Relaxed structures: Im-3m Mo(100) on P42/mnm MnF2(100)

3 cells of Mo(100) on 2 of MnF2(100), with [001] along [001]; the film is strained by +4.5% and +2.4% in the plane and −2.1% along its normal. The learned potential PET-MAD placed the film on the substrate, for up to three pairs of terminations. DFT then relaxed up to 6 Å on each side of the interface, with the rest of the substrate held and the rest of the film rigid, and the same atoms of each slab alone.

The interface (F32Mn16Mo24), relaxed in r2SCAN+rVV10:
72
Lattice="3.2897 0 0 0 9.6708 0 0 0 44.8" pbc="T T F"
F 0 1.47 6.848
F 0 6.305 6.848
Mn 1.645 2.418 7.796
Mn 1.645 7.253 7.796
F 0 3.366 8.744
F 0 8.201 8.744
F 1.645 0.948 9.265
F 1.645 5.784 9.265
Mn 0 0 10.214
Mn 0 4.835 10.214
F 1.645 3.887 11.162
F 1.645 8.723 11.162
F 0 1.47 11.683
F 0 6.305 11.683
Mn 1.645 2.418 12.631
Mn 1.645 7.253 12.631
F 0 3.366 13.579
F 0 8.201 13.579
F 1.645 0.948 14.101
F 1.645 5.784 14.101
Mn 0 0 15.049
Mn 0 4.835 15.049
F 1.645 3.887 15.997
F 1.645 8.723 15.997
F 0 1.47 16.519
F 0 6.305 16.519
Mn 1.645 2.418 17.467
Mn 1.645 7.253 17.467
F 0 3.366 18.415
F 0 8.201 18.415
F 1.645 0.948 18.936
F 1.645 5.784 18.936
Mn 0 0 19.884
Mn 0 4.835 19.884
F 1.645 8.665 20.702
F 1.645 3.803 20.789
F 0 6.306 21.405
F 0 1.367 21.457
Mn 1.645 2.346 22.323
Mn 1.645 7.371 22.3
F 0 8.539 22.974
F 0 3.409 23.066
F 1.645 5.694 23.611
F 1.645 1.024 24.119
Mn 0 4.851 24.535
F 1.645 8.007 24.788
Mn 0 9.511 24.898
F 1.645 3.5 25.123
Mo 1.645 1.532 26.813
Mo 1.645 7.876 26.848
Mo 1.645 4.586 26.955
Mo 0.001 9.511 28.13
Mo 0.001 6.295 28.235
Mo 0.001 3.034 28.294
Mo 1.646 1.436 29.826
Mo 1.646 7.901 29.843
Mo 1.646 4.684 29.875
Mo 0.001 3.052 31.348
Mo 0.001 6.297 31.335
Mo 0.001 9.507 31.301
Mo 1.645 1.453 32.9
Mo 1.645 4.677 32.9
Mo 1.645 7.9 32.9
Mo 0.004 3.068 34.396
Mo 0.004 6.291 34.396
Mo 0.004 9.515 34.396
Mo 1.649 1.456 36.022
Mo 1.649 4.679 36.022
Mo 1.649 7.903 36.022
Mo 0.009 3.073 37.291
Mo 0.009 6.296 37.291
Mo 0.009 9.52 37.291

The strained slab of Im-3m Mo(100) alone (Mo24), relaxed in r2SCAN+rVV10:
24
Lattice="3.2897 0 0 0 9.6708 0 0 0 24" pbc="T T F"
Mo 1.634 2.425 6.818
Mo 1.634 5.649 6.818
Mo 1.634 8.873 6.818
Mo 3.272 0.812 8.122
Mo 3.272 4.035 8.122
Mo 3.272 7.259 8.122
Mo 1.627 2.424 9.725
Mo 1.628 5.647 9.725
Mo 1.628 8.871 9.725
Mo 3.271 0.811 11.217
Mo 3.271 4.035 11.217
Mo 3.271 7.258 11.217
Mo 1.626 2.423 12.785
Mo 1.626 5.646 12.785
Mo 1.626 8.87 12.785
Mo 3.274 0.814 14.28
Mo 3.274 4.037 14.28
Mo 3.274 7.261 14.28
Mo 1.629 2.425 15.906
Mo 1.629 5.649 15.906
Mo 1.629 8.873 15.906
Mo 3.279 0.819 17.176
Mo 3.279 4.042 17.176
Mo 3.279 7.266 17.176
